Relaxed structures: YOBr on BiOI

In the stack, the two sheets are strained by up to about 3% to share a cell.

The stack (Bi16Br18I16O34Y18), relaxed in r2SCAN+rVV10:
102
Lattice="11.3644 0 0 0 11.3644 0 0 0 29.427" pbc="T T F"
I 1.42 1.421 7.02
I 7.104 1.421 7.02
I 4.262 4.262 7.02
I 9.945 4.262 7.02
I 1.42 7.102 7.02
I 7.104 7.102 7.02
I 4.262 9.943 7.019
I 9.945 9.943 7.02
Bi 4.263 1.419 8.867
Bi 9.944 1.419 8.866
Bi 1.422 4.261 8.866
Bi 7.102 4.261 8.866
Bi 4.263 7.104 8.866
Bi 9.944 7.103 8.866
Bi 1.423 9.944 8.866
Bi 7.102 9.944 8.866
O 0 0 10.077
O 2.84 0.001 10.074
O 5.684 0.001 10.073
O 8.525 -0.001 10.076
O -0.001 2.842 10.079
O 2.841 2.842 10.077
O 5.683 2.842 10.076
O 8.526 2.843 10.078
O 0 5.681 10.08
O 2.841 5.682 10.078
O 5.683 5.682 10.078
O 8.525 5.681 10.08
O 0 8.522 10.078
O 2.839 8.521 10.075
O 5.685 8.521 10.074
O 8.525 8.522 10.078
Bi 1.422 1.419 11.29
Bi 7.102 1.419 11.292
Bi 4.263 4.261 11.29
Bi 9.944 4.261 11.287
Bi 1.423 7.104 11.289
Bi 7.102 7.104 11.29
Bi 4.263 9.944 11.295
Bi 9.944 9.944 11.289
I 4.266 1.408 13.111
I 9.941 1.413 13.148
I 7.096 4.256 13.149
I 4.265 7.115 13.131
I 1.434 9.949 13.128
I 7.09 9.95 13.117
I 1.429 4.256 13.156
I 9.942 7.109 13.16
Br 0.316 2.065 16.82
Br 7.88 2.063 16.814
Br 4.096 5.84 16.836
Br 0.309 5.857 16.824
Br 7.885 5.861 16.823
Br 0.296 9.639 16.84
Br 4.098 9.644 16.806
Br 4.094 2.076 16.856
Br 7.898 9.637 16.852
Y 2.203 0.171 18.493
Y 5.993 0.171 18.493
Y 9.78 0.169 18.492
Y 2.204 3.958 18.492
Y 5.991 3.959 18.492
Y 9.781 3.959 18.491
Y 2.203 7.746 18.492
Y 5.993 7.746 18.492
Y 9.78 7.747 18.492
O 0.31 0.17 19.637
O 4.098 0.169 19.637
O 7.886 0.171 19.638
O 2.203 2.064 19.64
O 5.993 2.064 19.639
O 9.78 2.065 19.635
O 0.309 3.958 19.636
O 4.098 3.959 19.641
O 7.886 3.958 19.635
O 2.203 5.853 19.638
O 5.992 5.853 19.637
O 9.78 5.852 19.637
O 0.31 7.746 19.639
O 4.098 7.747 19.635
O 7.886 7.745 19.64
O 2.204 9.641 19.635
O 5.991 9.64 19.636
O 9.78 9.641 19.641
Y 0.309 2.064 20.783
Y 4.098 2.064 20.783
Y 7.887 2.064 20.783
Y 0.31 5.852 20.783
Y 4.098 5.852 20.783
Y 7.886 5.852 20.783
Y 0.31 9.64 20.783
Y 4.098 9.64 20.783
Y 7.886 9.64 20.783
Br 2.204 0.17 22.447
Br 5.992 0.17 22.447
Br 9.78 0.171 22.447
Br 2.203 3.959 22.447
Br 5.992 3.958 22.447
Br 9.78 3.958 22.447
Br 2.204 7.747 22.447
Br 5.992 7.747 22.447
Br 9.78 7.746 22.447
